Relaxed structures: F-43m GaAs(110) on Fm-3m CaSe(100)

3 cells of GaAs(110) on 4 of CaSe(100), with [1-10] along [011]; the film is strained by +4.8% and −1.2% in the plane and −0.2% along its normal. The learned potential PET-MAD placed the film on the substrate, for up to three pairs of terminations. DFT then relaxed up to 6 Å on each side of the interface, with the rest of the substrate held and the rest of the film rigid, and the same atoms of each slab alone.

The interface (36 As, 28 Ca, 36 Ga and 28 Se atoms), relaxed in r2SCAN+rVV10:
128
Lattice="4.1864 0 0 0 16.7454 0 0 0 56" pbc="T T F"
Se 2.094 2.092 6.629
Se 2.094 6.279 6.629
Se 2.094 10.465 6.629
Se 2.094 14.651 6.629
Ca 0.001 -0.001 6.741
Ca 0.001 4.185 6.741
Ca 0.001 8.372 6.741
Ca 0.001 12.558 6.741
Se 4.185 -0.001 9.635
Ca 2.094 2.093 9.594
Se 4.185 4.186 9.635
Ca 2.094 6.279 9.594
Se 4.185 8.372 9.635
Ca 2.094 10.466 9.594
Se 4.185 12.559 9.635
Ca 2.094 14.652 9.594
Ca 0 0 12.573
Se 2.093 2.093 12.573
Ca 0 4.186 12.573
Se 2.093 6.279 12.573
Ca 0 8.373 12.573
Se 2.093 10.466 12.573
Ca 0 12.559 12.573
Se 2.093 14.652 12.573
Se 0 0 15.533
Ca 2.093 2.093 15.533
Se 0 4.186 15.533
Ca 2.093 6.279 15.533
Se 0 8.373 15.533
Ca 2.093 10.466 15.533
Se 0 12.559 15.533
Ca 2.093 14.652 15.533
Ca 0 0 18.494
Se 2.093 2.093 18.494
Ca 0 4.186 18.494
Se 2.093 6.279 18.494
Ca 0 8.373 18.494
Se 2.093 10.466 18.494
Ca 0 12.559 18.494
Se 2.093 14.652 18.494
Ca 2.093 2.084 21.371
Se 0 4.211 21.44
Se 0 12.525 21.447
Ca 2.093 14.681 21.44
Se 0 16.738 21.364
Ca 2.093 6.239 21.495
Ca 2.093 10.475 21.502
Se 0 8.371 21.564
Se 2.093 2.034 24.18
Ca 0 0.025 24.282
Ca 0 3.957 24.411
Ca 0 12.737 24.357
Se 2.093 14.758 24.351
Ca 0 8.376 24.526
Se 2.093 6.07 24.593
Se 2.093 10.509 24.769
As 0.001 1.766 27.07
As 0.002 12.828 27.203
Ga 2.094 6.246 27.277
As 0 7.507 27.279
Ga 2.095 11.512 27.321
Ga 2.094 0.621 27.69
As 2.095 4.473 29.07
Ga 0.002 3.1 29.173
Ga 0.002 14.172 29.2
As 2.095 15.537 29.245
As 2.095 10.001 29.261
Ga 0.002 8.689 29.351
Ga 2.095 0.29 31.221
As 0.002 1.67 31.188
Ga 2.095 5.834 31.168
Ga 2.095 11.463 31.213
As 0.002 12.814 31.233
As 0.002 7.187 31.254
Ga 0.001 3.072 33.203
As 2.095 4.437 33.203
Ga 0.001 8.654 33.203
As 2.095 10.019 33.203
Ga 0.001 14.236 33.203
As 2.095 15.601 33.203
Ga 2.094 0.281 35.197
As 0.002 1.646 35.196
Ga 2.094 5.863 35.197
As 0.002 7.228 35.196
Ga 2.094 11.445 35.197
As 0.002 12.81 35.196
Ga 0.001 3.072 37.19
As 2.095 4.437 37.189
Ga 0.001 8.654 37.19
As 2.095 10.019 37.189
Ga 0.001 14.236 37.19
As 2.095 15.601 37.189
Ga 2.094 0.281 39.183
As 0.002 1.646 39.182
Ga 2.094 5.863 39.183
As 0.002 7.228 39.182
Ga 2.094 11.445 39.183
As 0.002 12.81 39.182
Ga 0.001 3.072 41.176
As 2.095 4.437 41.175
Ga 0.001 8.654 41.176
As 2.095 10.019 41.175
Ga 0.001 14.236 41.176
As 2.095 15.601 41.175
Ga 2.094 0.281 43.169
As 0.002 1.646 43.169
Ga 2.094 5.863 43.169
As 0.002 7.228 43.169
Ga 2.094 11.445 43.169
As 0.002 12.81 43.169
Ga 0.003 3.086 45.15
Ga 0.003 8.668 45.15
Ga 0.003 14.25 45.15
As 2.097 4.462 45.175
As 2.097 10.044 45.175
As 2.097 15.626 45.175
As 0.005 1.634 47.146
As 0.005 7.216 47.146
As 0.005 12.797 47.146
Ga 2.099 0.27 47.233
Ga 2.099 5.851 47.233
Ga 2.099 11.433 47.233
Ga 4.182 3.473 48.73
Ga 4.182 9.055 48.73
Ga 4.182 14.636 48.73
As 2.091 4.624 49.375
As 2.091 10.206 49.375
As 2.091 15.788 49.375

The strained slab of F-43m GaAs(110) alone (36 As and 36 Ga atoms), relaxed in r2SCAN+rVV10:
72
Lattice="4.1864 0 0 0 16.7454 0 0 0 35.84" pbc="T T F"
As 4.185 1.825 6.737
As 4.185 7.406 6.736
As 4.185 12.988 6.737
Ga 2.092 0.683 7.392
Ga 2.092 6.265 7.392
Ga 2.092 11.847 7.392
Ga 0.001 3.051 8.877
Ga 0.001 8.633 8.877
Ga 0.001 14.215 8.877
As 2.094 4.418 8.96
As 2.094 9.999 8.96
As 2.094 15.581 8.96
As 0.001 1.659 10.926
As 0.001 7.241 10.926
As 0.001 12.823 10.926
Ga 2.094 0.289 10.959
Ga 2.094 5.871 10.959
Ga 2.094 11.453 10.959
Ga 0 3.068 12.936
As 2.094 4.433 12.936
Ga 0 8.65 12.936
As 2.094 10.015 12.936
Ga 0 14.232 12.936
As 2.094 15.597 12.936
Ga 2.093 0.278 14.929
As 0.001 1.642 14.929
Ga 2.093 5.859 14.929
As 0.001 7.224 14.929
Ga 2.093 11.441 14.929
As 0.001 12.806 14.929
Ga 0 3.068 16.922
As 2.094 4.433 16.922
Ga 0 8.65 16.922
As 2.094 10.015 16.922
Ga 0 14.232 16.922
As 2.094 15.597 16.922
Ga 2.093 0.278 18.915
As 0.001 1.642 18.915
Ga 2.093 5.859 18.915
As 0.001 7.224 18.915
Ga 2.093 11.441 18.915
As 0.001 12.806 18.915
Ga 0 3.068 20.908
As 2.094 4.433 20.908
Ga 0 8.65 20.908
As 2.094 10.015 20.908
Ga 0 14.232 20.908
As 2.094 15.597 20.908
Ga 2.093 0.278 22.901
As 0.001 1.642 22.901
Ga 2.093 5.859 22.901
As 0.001 7.224 22.901
Ga 2.093 11.441 22.901
As 0.001 12.806 22.901
Ga 0.002 3.082 24.882
As 2.095 4.458 24.908
Ga 0.002 8.664 24.882
As 2.095 10.04 24.908
Ga 0.002 14.246 24.882
As 2.095 15.622 24.908
As 0.003 1.63 26.878
As 0.003 7.212 26.878
As 0.003 12.794 26.878
Ga 2.097 0.266 26.965
Ga 2.097 5.848 26.965
Ga 2.097 11.429 26.965
Ga 4.181 3.469 28.463
Ga 4.181 9.051 28.463
Ga 4.181 14.633 28.463
As 2.089 4.62 29.108
As 2.089 10.202 29.108
As 2.089 15.784 29.108
